Relaxed structures from a DFT study of C at the coincidence interface of Ru(0001) with N-terminated TiN(111)

They can include metastable forms and reference structures, such as a clean host or a free molecule. Learned potentials proposed many of the starting structures, and made any amorphous part.

A periodic cell (N52Ru96Ti39), relaxed in r2SCAN with the first 42 atoms held:
187
Lattice="10.8172 0 0 -5.4086 9.368 0 0 0 21.232" pbc="T T T"
Ti 9.142 0.447 17.533
Ti 2.053 4.12 17.533
Ti -0.006 6.266 17.526
Ti 2.904 6.96 17.526
Ti -2.039 8.423 17.533
Ti 0.849 9.133 17.526
Ti 4.146 1.973 17.613
Ti 7.047 2.635 17.568
Ti -0.863 3.334 17.613
Ti 4.995 4.84 17.568
Ti -2.886 5.515 17.568
Ti 5.872 7.684 17.613
Ti 1.249 1.207 17.658
N 6.658 4.33 18.434
N 5.812 1.442 18.498
N 8.687 2.13 18.496
N 3.737 3.673 18.496
N -1.236 5.042 18.498
N 4.58 6.506 18.498
N -3.269 7.188 18.496
N 1.652 5.78 18.646
N -0.401 7.94 18.646
N 2.496 8.638 18.646
N 2.963 0.699 18.653
N 0.832 2.946 18.653
N 5.36 9.345 18.653
Ru 1.287 4.35 20.306
Ru -1.457 8.971 20.306
Ru 3.917 9.037 20.306
Ru 2.669 1.918 20.371
Ru 5.381 1.933 20.412
Ru 8.085 2.048 20.424
Ru -0.076 2.082 20.371
Ru 3.967 4.235 20.424
Ru 6.658 4.33 20.426
Ru -1.445 4.423 20.412
Ru 2.571 6.641 20.393
Ru 5.22 6.634 20.412
Ru -2.897 6.708 20.424
Ru -0.116 6.714 20.393
Ru -4.254 8.991 20.371
Ru 1.291 9.004 20.393
Ru -0.108 0.438 1.21
Ru 2.593 0.42 1.211
Ru 5.293 0.416 1.224
Ru 8.012 0.431 1.213
Ru -1.44 2.776 1.241
Ru 1.258 2.768 1.21
Ru 3.95 2.752 1.241
Ru -0.089 5.108 1.224
Ru 2.601 5.106 1.213
Ru -4.175 7.464 1.241
Ru -1.461 7.456 1.213
Ru 1.248 7.453 1.21
Ru 3.948 7.469 1.224
Ru 6.661 2.775 1.251
Ru -2.815 5.112 1.251
Ru 5.307 5.106 1.251
Ru 1.254 4.332 3.345
Ru -0.107 6.673 3.344
Ru 2.6 6.67 3.344
Ru -1.458 9.007 3.345
Ru 1.25 9.016 3.344
Ru 3.947 9.019 3.344
Ru -0.101 1.992 3.36
Ru 2.602 1.982 3.361
Ru 5.313 1.983 3.361
Ru 8.01 1.993 3.357
Ru -1.456 4.341 3.361
Ru 3.956 4.327 3.357
Ru 6.657 4.331 3.365
Ru -2.813 6.671 3.357
Ru 5.295 6.667 3.36
Ru -4.167 9.014 3.36
Ru -0.104 0.423 5.499
Ru 2.601 0.433 5.499
Ru 5.299 0.431 5.521
Ru 8.004 0.425 5.515
Ru -1.46 2.764 5.5
Ru 1.24 2.771 5.5
Ru 3.946 2.774 5.5
Ru 6.647 2.776 5.509
Ru -2.81 5.104 5.511
Ru -0.106 5.109 5.522
Ru 2.598 5.117 5.515
Ru 5.31 5.117 5.51
Ru -4.157 7.456 5.501
Ru -1.454 7.453 5.515
Ru 1.246 7.454 5.513
Ru 3.954 7.457 5.521
Ru -0.108 1.981 7.61
Ru 2.594 1.994 7.61
Ru 7.981 2 7.639
Ru 1.253 4.327 7.621
Ru 3.973 4.348 7.638
Ru -2.808 6.645 7.638
Ru -4.155 9.016 7.61
Ru -1.465 9.011 7.621
Ru 3.95 9.023 7.622
Ru 5.303 2 7.656
Ru -1.468 4.326 7.656
Ru 6.654 4.331 7.684
Ru -0.095 6.668 7.652
Ru 2.596 6.686 7.652
Ru 5.31 6.667 7.656
Ru 1.236 9.008 7.653
Ru -0.074 0.378 9.662
Ru 7.993 0.377 9.692
Ru 2.625 0.48 9.661
Ru 5.288 0.46 9.71
Ru -1.5 2.665 9.69
Ru 1.188 2.768 9.662
Ru 3.881 2.859 9.689
Ru -0.13 5.083 9.709
Ru 2.558 5.149 9.69
Ru -4.052 7.469 9.69
Ru -1.41 7.47 9.69
Ru 1.243 7.454 9.737
Ru 3.984 7.451 9.711
Ru 6.579 2.725 9.799
Ru -2.735 5.068 9.799
Ru 5.298 5.202 9.8
N 6.657 4.329 11.303
N 5.852 1.424 11.48
N -1.24 5.087 11.481
N 1.648 5.79 11.47
N 4.544 6.48 11.48
N -0.389 7.941 11.467
N 2.491 8.627 11.467
N 10.784 0.021 11.632
N 2.918 0.69 11.632
N 8.775 2.17 11.581
N 0.863 2.912 11.633
N 3.73 3.576 11.583
N -3.346 7.244 11.58
Ti 7.529 0.956 12.534
Ti -0.394 1.716 12.512
Ti 2.512 2.376 12.511
Ti 5.423 3.091 12.493
Ti 8.351 3.88 12.493
Ti 3.302 5.263 12.532
Ti 6.205 6.022 12.493
Ti -1.671 6.772 12.535
Ti -3.778 8.898 12.511
Ti 4.601 0.228 12.551
Ti 0.423 4.6 12.551
Ti 1.249 7.454 12.579
Ti 4.134 8.163 12.552
N 4.17 1.935 13.846
N 7.069 2.656 13.807
N -0.841 3.374 13.846
N 5.003 4.811 13.807
N -2.915 5.523 13.806
N -0.004 6.253 13.828
N 2.916 6.967 13.829
N 5.827 7.681 13.845
N 0.837 9.139 13.829
N 9.155 0.477 13.856
N 1.249 1.207 13.898
N 2.073 4.094 13.856
N -2.071 8.42 13.856
Ti 5.824 1.429 15.038
Ti 8.729 2.164 15.039
Ti 3.746 3.62 15.039
Ti 6.658 4.33 15.002
Ti -1.231 5.058 15.037
Ti 1.67 5.797 15.042
Ti 4.563 6.503 15.038
Ti -3.32 7.206 15.039
Ti -0.395 7.916 15.043
Ti 2.473 8.646 15.043
Ti 2.921 0.728 15.074
Ti 0.827 2.895 15.075
Ti 5.407 9.366 15.074
N 7.496 0.964 16.24
N 5.407 3.127 16.211
N 8.325 3.848 16.211
N 3.324 5.288 16.24
N 6.242 6.015 16.211
N -1.662 6.739 16.24
N 4.58 0.247 16.256
N -0.403 1.687 16.285
N 2.49 2.398 16.285
N 0.416 4.573 16.256
N 1.249 7.453 16.266
N 4.16 8.171 16.256
N -3.748 8.905 16.285

A slab (CN52Ru96Ti39), relaxed in r2SCAN with the first 42 atoms held:
188
Lattice="10.8172 0 0 -5.4086 9.368 0 0 0 32.32" pbc="T T F"
Ti 9.144 0.447 12.426
Ti 2.055 4.119 12.426
Ti -0.004 6.265 12.419
Ti 2.906 6.959 12.419
Ti -2.037 8.423 12.426
Ti 0.85 9.132 12.419
Ti 4.148 1.972 12.506
Ti 7.049 2.635 12.461
Ti -0.861 3.333 12.506
Ti 4.997 4.84 12.461
Ti -2.885 5.514 12.461
Ti 5.874 7.683 12.506
Ti 1.251 1.207 12.551
N 6.66 4.33 13.327
N 5.814 1.442 13.391
N 8.689 2.129 13.389
N 3.739 3.672 13.389
N -1.234 5.041 13.391
N 4.582 6.506 13.391
N -3.267 7.187 13.389
N 2.965 0.698 13.546
N 0.834 2.946 13.546
N 1.654 5.78 13.539
N -0.399 7.939 13.539
N 2.498 8.637 13.539
N 5.362 9.345 13.546
Ru 1.289 4.349 15.199
Ru -1.455 8.971 15.199
Ru 3.919 9.037 15.199
Ru 2.671 1.917 15.264
Ru 5.382 1.933 15.306
Ru 8.087 2.047 15.318
Ru -0.074 2.081 15.264
Ru 3.969 4.234 15.318
Ru 6.66 4.33 15.319
Ru -1.444 4.422 15.306
Ru 2.573 6.64 15.287
Ru 5.222 6.634 15.306
Ru -2.895 6.707 15.318
Ru -0.114 6.713 15.287
Ru -4.252 8.99 15.264
Ru 1.293 9.004 15.287
C 0.829 9.143 6.21
N 5.907 1.112 6.403
N -0.161 8.187 6.393
N 2.151 8.761 6.388
N 8.748 2.185 6.546
N 0.837 2.883 6.487
N 3.792 3.563 6.479
N 6.645 4.296 6.469
N -1.232 5.105 6.477
N 1.687 5.75 6.535
N 4.565 6.516 6.475
N -3.295 7.213 6.478
N 5.357 9.356 6.488
N 2.889 0.719 6.554
Ti 5.436 3.085 7.23
Ti 6.245 6.006 7.235
Ti -0.386 1.694 7.29
Ti 2.483 2.425 7.29
Ti 8.337 3.906 7.261
Ti 0.418 4.541 7.279
Ti 3.383 5.248 7.261
Ti -1.652 6.752 7.255
Ti 4.143 8.166 7.268
Ti -3.802 8.869 7.276
Ti 4.385 0.291 7.534
Ti 7.634 1.098 7.526
Ti 1.301 7.265 7.507
N 7.063 2.653 8.743
N 4.997 4.796 8.718
N -2.904 5.538 8.71
N -0.007 6.265 8.733
N 2.925 6.983 8.733
N 5.816 7.701 8.72
N 9.151 0.473 8.754
N 1.224 1.208 8.798
N 4.173 1.927 8.754
N -0.812 3.385 8.775
N 2.092 4.061 8.775
N -2.079 8.404 8.754
N 0.833 9.138 8.89
Ti 10.785 0.024 9.937
Ti 3.742 3.579 9.913
Ti 6.694 4.334 9.872
Ti -1.189 5.07 9.909
Ti 1.681 5.768 9.947
Ti 4.55 6.484 9.9
Ti -3.338 7.251 9.903
Ti 2.886 0.729 9.986
Ti 5.818 1.418 9.979
Ti 8.756 2.179 9.962
Ti 0.832 2.887 9.952
Ti -0.391 7.935 9.97
Ti 2.468 8.65 9.971
N 7.501 0.974 11.146
N 5.412 3.134 11.101
N 8.328 3.862 11.107
N 3.341 5.282 11.129
N 6.242 6.018 11.086
N -1.668 6.736 11.119
N 4.163 8.169 11.136
N 4.565 0.248 11.163
N -0.395 1.691 11.187
N 2.488 2.404 11.184
N 0.417 4.56 11.152
N 1.252 7.439 11.163
N -3.762 8.894 11.181
Ru -0.106 0.437 17.335
Ru 2.593 0.418 17.337
Ru 5.293 0.414 17.346
Ru 8.015 0.43 17.336
Ru 1.261 2.765 17.335
Ru -0.085 5.106 17.345
Ru 2.602 5.104 17.337
Ru -1.461 7.455 17.335
Ru 1.249 7.452 17.333
Ru 3.948 7.469 17.346
Ru 3.951 2.749 17.364
Ru -1.438 2.775 17.363
Ru 6.663 2.774 17.373
Ru -2.814 5.112 17.373
Ru 5.308 5.103 17.373
Ru -4.174 7.464 17.363
Ru -0.098 1.99 19.49
Ru 2.602 1.979 19.491
Ru 5.312 1.982 19.484
Ru 8.014 1.992 19.483
Ru -1.456 4.335 19.484
Ru 1.255 4.325 19.471
Ru 3.956 4.321 19.484
Ru 6.658 4.328 19.494
Ru -2.815 6.67 19.484
Ru -0.106 6.67 19.465
Ru 2.603 6.667 19.465
Ru 5.299 6.666 19.484
Ru -4.167 9.013 19.49
Ru -1.461 9.008 19.471
Ru 1.25 9.014 19.465
Ru 3.952 9.019 19.471
Ru -0.107 0.424 21.64
Ru 2.6 0.424 21.64
Ru 5.303 0.422 21.636
Ru 8.007 0.421 21.631
Ru -1.456 2.767 21.634
Ru 1.246 2.768 21.64
Ru 3.949 2.765 21.633
Ru 6.656 2.765 21.638
Ru -2.809 5.111 21.638
Ru -0.103 5.111 21.636
Ru 2.595 5.11 21.632
Ru 5.301 5.109 21.638
Ru -4.163 7.453 21.634
Ru -1.455 7.453 21.632
Ru 1.246 7.451 21.625
Ru 3.948 7.452 21.635
Ru -0.108 1.985 23.77
Ru 2.596 1.985 23.77
Ru 5.3 1.985 23.768
Ru 8.006 1.985 23.767
Ru -1.459 4.327 23.768
Ru 1.244 4.328 23.765
Ru 3.947 4.327 23.767
Ru 6.653 4.328 23.769
Ru -2.812 6.671 23.768
Ru -0.107 6.671 23.766
Ru 2.596 6.669 23.766
Ru 5.3 6.67 23.768
Ru -4.164 9.012 23.77
Ru -1.46 9.012 23.766
Ru 1.245 9.011 23.766
Ru 3.948 9.012 23.766
Ru -0.106 0.424 25.816
Ru 2.596 0.426 25.816
Ru 5.304 0.422 25.813
Ru 8.006 0.423 25.813
Ru -1.459 2.767 25.812
Ru 1.244 2.766 25.816
Ru 3.949 2.765 25.812
Ru 6.654 2.765 25.811
Ru -2.811 5.109 25.811
Ru -0.107 5.112 25.813
Ru 2.596 5.109 25.813
Ru 5.3 5.109 25.811
Ru 3.946 7.45 25.813
Ru -4.165 7.451 25.812
Ru -1.458 7.451 25.813
Ru 1.245 7.45 25.811

A slab (CN52Ru96Ti39), relaxed in r2SCAN with the first 42 atoms held:
188
Lattice="10.8172 0 0 -5.4086 9.368 0 0 0 32.32" pbc="T T F"
Ti 9.144 0.447 12.426
Ti 2.055 4.119 12.426
Ti -0.004 6.265 12.419
Ti 2.906 6.959 12.419
Ti -2.037 8.423 12.426
Ti 0.85 9.132 12.419
Ti 4.148 1.972 12.506
Ti 7.049 2.635 12.461
Ti -0.861 3.333 12.506
Ti 4.997 4.84 12.461
Ti -2.885 5.514 12.461
Ti 5.874 7.683 12.506
Ti 1.251 1.207 12.551
N 6.66 4.33 13.327
N 5.814 1.442 13.391
N 8.689 2.129 13.389
N 3.739 3.672 13.389
N -1.234 5.041 13.391
N 4.582 6.506 13.391
N -3.267 7.187 13.389
N 2.965 0.698 13.546
N 0.834 2.946 13.546
N 1.654 5.78 13.539
N -0.399 7.939 13.539
N 2.498 8.637 13.539
N 5.362 9.345 13.546
Ru 1.289 4.349 15.199
Ru -1.455 8.971 15.199
Ru 3.919 9.037 15.199
Ru 2.671 1.917 15.264
Ru 5.382 1.933 15.306
Ru 8.087 2.047 15.318
Ru -0.074 2.081 15.264
Ru 3.969 4.234 15.318
Ru 6.66 4.33 15.319
Ru -1.444 4.422 15.306
Ru 2.573 6.64 15.287
Ru 5.222 6.634 15.306
Ru -2.895 6.707 15.318
Ru -0.114 6.713 15.287
Ru -4.252 8.99 15.264
Ru 1.293 9.004 15.287
C 6.756 0.282 5.942
N 5.971 1.213 6.185
N 2.243 8.821 6.166
N 2.929 0.703 6.522
N 0.85 2.873 6.497
N 3.772 3.592 6.496
N 6.634 4.302 6.487
N -1.25 5.029 6.483
N 1.645 5.786 6.506
N 4.542 6.525 6.485
N -3.352 7.2 6.477
N -0.448 7.911 6.543
N 5.38 9.357 6.5
N 8.736 2.149 6.597
Ti 6.218 6.008 7.244
Ti -0.375 1.69 7.295
Ti 2.509 2.397 7.281
Ti 5.394 3.196 7.319
Ti 8.323 3.871 7.275
Ti 0.406 4.539 7.269
Ti 3.316 5.291 7.258
Ti -1.704 6.69 7.271
Ti 4.229 8.159 7.337
Ti -3.764 8.862 7.267
Ti 4.46 0.147 7.417
Ti 1.143 7.345 7.393
Ti 7.642 1.102 7.684
N 4.184 1.907 8.744
N 4.991 4.782 8.719
N -0.004 6.245 8.739
N 2.896 6.992 8.726
N 5.8 7.696 8.717
N 9.173 0.471 8.781
N 1.24 1.21 8.799
N 7.066 2.662 8.773
N -0.811 3.373 8.796
N 2.085 4.077 8.776
N -2.917 5.524 8.76
N -2.099 8.414 8.755
N 0.84 9.142 8.766
Ti 10.774 0.015 9.943
Ti 0.831 2.89 9.948
Ti 3.724 3.59 9.926
Ti 6.684 4.299 9.897
Ti -1.202 5.067 9.916
Ti 1.683 5.77 9.928
Ti 4.559 6.467 9.913
Ti -3.335 7.231 9.909
Ti 2.883 0.74 9.966
Ti 5.783 1.407 9.962
Ti 8.756 2.171 9.984
Ti -0.396 7.934 9.961
Ti 2.458 8.615 9.956
N 7.492 0.961 11.143
N 5.403 3.126 11.107
N 8.331 3.86 11.124
N 0.42 4.568 11.146
N 3.33 5.282 11.125
N 6.232 6.02 11.092
N -1.676 6.731 11.121
N 4.158 8.163 11.137
N 4.562 0.244 11.156
N -0.389 1.688 11.197
N 2.49 2.398 11.178
N 1.245 7.438 11.157
N -3.754 8.893 11.172
Ru -0.103 0.438 17.336
Ru 2.596 0.419 17.337
Ru 5.297 0.415 17.346
Ru 8.018 0.431 17.336
Ru 1.264 2.765 17.335
Ru -0.083 5.107 17.344
Ru 2.605 5.105 17.337
Ru -1.458 7.457 17.336
Ru 1.252 7.453 17.333
Ru 3.951 7.47 17.347
Ru -1.434 2.776 17.363
Ru 3.954 2.751 17.365
Ru 6.666 2.776 17.373
Ru -2.811 5.113 17.373
Ru 5.311 5.104 17.373
Ru -4.171 7.465 17.363
Ru -0.092 1.993 19.491
Ru 2.608 1.982 19.492
Ru 5.319 1.985 19.485
Ru 8.02 1.995 19.484
Ru -1.449 4.338 19.485
Ru 1.261 4.328 19.471
Ru 3.963 4.323 19.485
Ru 6.664 4.331 19.495
Ru -2.808 6.673 19.485
Ru -0.1 6.673 19.466
Ru 2.609 6.67 19.466
Ru 5.305 6.669 19.485
Ru -4.16 9.016 19.491
Ru -1.454 9.01 19.472
Ru 1.257 9.017 19.466
Ru 3.959 9.021 19.471
Ru -0.098 0.428 21.64
Ru 2.609 0.428 21.641
Ru 5.313 0.426 21.637
Ru 8.017 0.426 21.632
Ru -1.446 2.771 21.634
Ru 1.256 2.773 21.641
Ru 3.959 2.769 21.634
Ru 6.665 2.77 21.639
Ru -2.799 5.115 21.639
Ru -0.094 5.116 21.637
Ru 2.604 5.115 21.632
Ru 5.31 5.114 21.639
Ru -4.154 7.457 21.634
Ru -1.445 7.458 21.633
Ru 1.256 7.455 21.626
Ru 3.957 7.457 21.636
Ru -0.096 1.991 23.771
Ru 2.607 1.991 23.771
Ru 5.312 1.991 23.769
Ru 8.018 1.99 23.768
Ru -1.448 4.333 23.769
Ru 1.256 4.333 23.766
Ru 3.959 4.332 23.768
Ru 6.664 4.333 23.77
Ru -2.8 6.677 23.768
Ru -0.096 6.676 23.767
Ru 2.607 6.675 23.767
Ru 5.312 6.676 23.769
Ru -4.153 9.017 23.771
Ru -1.448 9.017 23.767
Ru 1.257 9.016 23.767
Ru 3.96 9.017 23.766
Ru -0.094 0.43 25.817
Ru 2.609 0.432 25.817
Ru 5.316 0.428 25.814
Ru 8.018 0.429 25.814
Ru -1.446 2.773 25.813
Ru 1.256 2.772 25.817
Ru 3.962 2.771 25.813
Ru 6.666 2.771 25.812
Ru -2.798 5.115 25.812
Ru -0.094 5.118 25.814
Ru 2.609 5.115 25.814
Ru 5.312 5.115 25.812
Ru -4.152 7.457 25.813
Ru -1.446 7.457 25.814
Ru 1.257 7.456 25.812
Ru 3.958 7.455 25.814

A slab (CN52Ru96Ti39), relaxed in r2SCAN with the first 42 atoms held:
188
Lattice="10.8172 0 0 -5.4086 9.368 0 0 0 32.32" pbc="T T F"
Ti 9.144 0.447 12.426
Ti 2.055 4.119 12.426
Ti -0.004 6.265 12.419
Ti 2.906 6.959 12.419
Ti -2.037 8.423 12.426
Ti 0.85 9.132 12.419
Ti 4.148 1.972 12.506
Ti 7.049 2.635 12.461
Ti -0.861 3.333 12.506
Ti 4.997 4.84 12.461
Ti -2.885 5.514 12.461
Ti 5.874 7.683 12.506
Ti 1.251 1.207 12.551
N 6.66 4.33 13.327
N 5.814 1.442 13.391
N 8.689 2.129 13.389
N 3.739 3.672 13.389
N -1.234 5.041 13.391
N 4.582 6.506 13.391
N -3.267 7.187 13.389
N 2.965 0.698 13.546
N 0.834 2.946 13.546
N 1.654 5.78 13.539
N -0.399 7.939 13.539
N 2.498 8.637 13.539
N 5.362 9.345 13.546
Ru 1.289 4.349 15.199
Ru -1.455 8.971 15.199
Ru 3.919 9.037 15.199
Ru 2.671 1.917 15.264
Ru 5.382 1.933 15.306
Ru 8.087 2.047 15.318
Ru -0.074 2.081 15.264
Ru 3.969 4.234 15.318
Ru 6.66 4.33 15.319
Ru -1.444 4.422 15.306
Ru 2.573 6.64 15.287
Ru 5.222 6.634 15.306
Ru -2.895 6.707 15.318
Ru -0.114 6.713 15.287
Ru -4.252 8.99 15.264
Ru 1.293 9.004 15.287
N 0.007 0.008 6.517
N 2.911 0.729 6.517
N 5.824 1.448 6.505
N 8.743 2.166 6.507
N 0.835 2.884 6.517
N 3.744 3.607 6.507
N 6.659 4.33 6.499
N -1.245 5.047 6.505
N 1.667 5.767 6.503
N 4.581 6.494 6.506
N -3.326 7.216 6.507
N -0.417 7.935 6.503
N 2.502 8.655 6.503
Ti 1.251 7.452 7.243
Ti 4.575 0.246 7.26
Ti 7.489 0.969 7.253
Ti -0.415 1.687 7.272
Ti 2.499 2.409 7.272
Ti 5.41 3.131 7.252
Ti 8.322 3.848 7.252
Ti 0.421 4.567 7.26
Ti 3.334 5.292 7.253
Ti 6.245 6.011 7.252
Ti -1.662 6.728 7.253
Ti 4.165 8.176 7.26
Ti -3.741 8.892 7.272
N 9.162 0.487 8.803
N 1.251 1.207 8.825
N 4.157 1.929 8.804
N 7.077 2.651 8.793
N -0.827 3.363 8.804
N 2.08 4.084 8.803
N 4.997 4.807 8.794
N -2.913 5.531 8.793
N 0.001 6.249 8.787
N 2.918 6.972 8.788
N 5.832 7.698 8.805
N -2.081 8.418 8.803
N 0.834 9.137 8.788
Ti 0.007 0.006 9.945
Ti 2.912 0.732 9.946
Ti 5.809 1.436 9.915
Ti 8.737 2.157 9.917
Ti 0.832 2.885 9.946
Ti 3.739 3.617 9.918
Ti 6.659 4.33 9.888
Ti -1.226 5.04 9.915
Ti 1.672 5.784 9.905
Ti 4.578 6.513 9.916
Ti -3.315 7.215 9.917
Ti -0.405 7.922 9.904
Ti 2.485 8.652 9.905
N 4.577 0.24 11.142
N 7.492 0.962 11.126
N 5.407 3.124 11.11
N 8.33 3.848 11.11
N 0.425 4.571 11.143
N 3.326 5.293 11.126
N 6.242 6.018 11.11
N -1.657 6.735 11.126
N 1.25 7.452 11.139
N 4.159 8.178 11.142
N -0.404 1.688 11.176
N 2.495 2.4 11.176
N -3.747 8.902 11.176
Ru -0.104 0.438 17.337
Ru 2.593 0.419 17.344
Ru 8.016 0.431 17.337
Ru 1.262 2.764 17.337
Ru -0.086 5.108 17.348
Ru 2.602 5.104 17.336
Ru -1.461 7.455 17.342
Ru 1.25 7.452 17.332
Ru 3.949 7.469 17.346
Ru 5.298 0.416 17.353
Ru 3.951 2.749 17.363
Ru -1.436 2.776 17.363
Ru 6.665 2.774 17.373
Ru -2.813 5.112 17.373
Ru 5.31 5.103 17.372
Ru -4.174 7.465 17.363
Ru -0.097 1.991 19.493
Ru 2.603 1.981 19.497
Ru 5.316 1.983 19.489
Ru 8.016 1.993 19.485
Ru -1.454 4.337 19.485
Ru 1.254 4.325 19.471
Ru 3.958 4.323 19.482
Ru 6.662 4.328 19.494
Ru -2.812 6.669 19.49
Ru -0.105 6.669 19.471
Ru 2.604 6.668 19.464
Ru 5.299 6.666 19.482
Ru -4.165 9.017 19.496
Ru -1.458 9.009 19.465
Ru 1.253 9.017 19.472
Ru 3.954 9.022 19.47
Ru -0.102 0.426 21.644
Ru 2.601 0.426 21.644
Ru 5.308 0.425 21.643
Ru 8.008 0.425 21.636
Ru -1.453 2.769 21.637
Ru 1.25 2.769 21.644
Ru 3.953 2.767 21.619
Ru 6.659 2.766 21.642
Ru -2.804 5.114 21.643
Ru -0.102 5.115 21.64
Ru 2.598 5.112 21.624
Ru 5.303 5.111 21.63
Ru -4.16 7.455 21.617
Ru -1.453 7.455 21.638
Ru 1.249 7.453 21.611
Ru 3.95 7.454 21.629
Ru -1.457 9.015 23.735
Ru -0.102 1.986 23.774
Ru 2.601 1.987 23.78
Ru 5.305 1.988 23.776
Ru 8.008 1.987 23.771
Ru -1.455 4.332 23.771
Ru 1.247 4.33 23.762
Ru 3.951 4.336 23.764
Ru 6.657 4.33 23.766
Ru -2.809 6.675 23.777
Ru -0.104 6.673 23.775
Ru 2.605 6.668 23.762
Ru 5.299 6.669 23.764
Ru -4.159 9.014 23.78
Ru 1.249 9.014 23.776
Ru 3.952 9.015 23.762
Ru -0.101 0.423 25.823
Ru 8.007 0.424 25.821
Ru -1.455 2.77 25.813
Ru 1.25 2.769 25.822
Ru 3.954 2.83 25.808
Ru 6.654 2.769 25.82
Ru -2.807 5.115 25.819
Ru -0.102 5.118 25.822
Ru 2.599 5.113 25.811
Ru 5.304 5.112 25.81
Ru -4.214 7.423 25.808
Ru 1.303 7.422 25.806
Ru 3.95 7.453 25.811
Ru 2.514 0.477 25.885
Ru 5.392 0.476 25.88
Ru -1.455 7.355 25.881
C -1.454 9.015 26.843
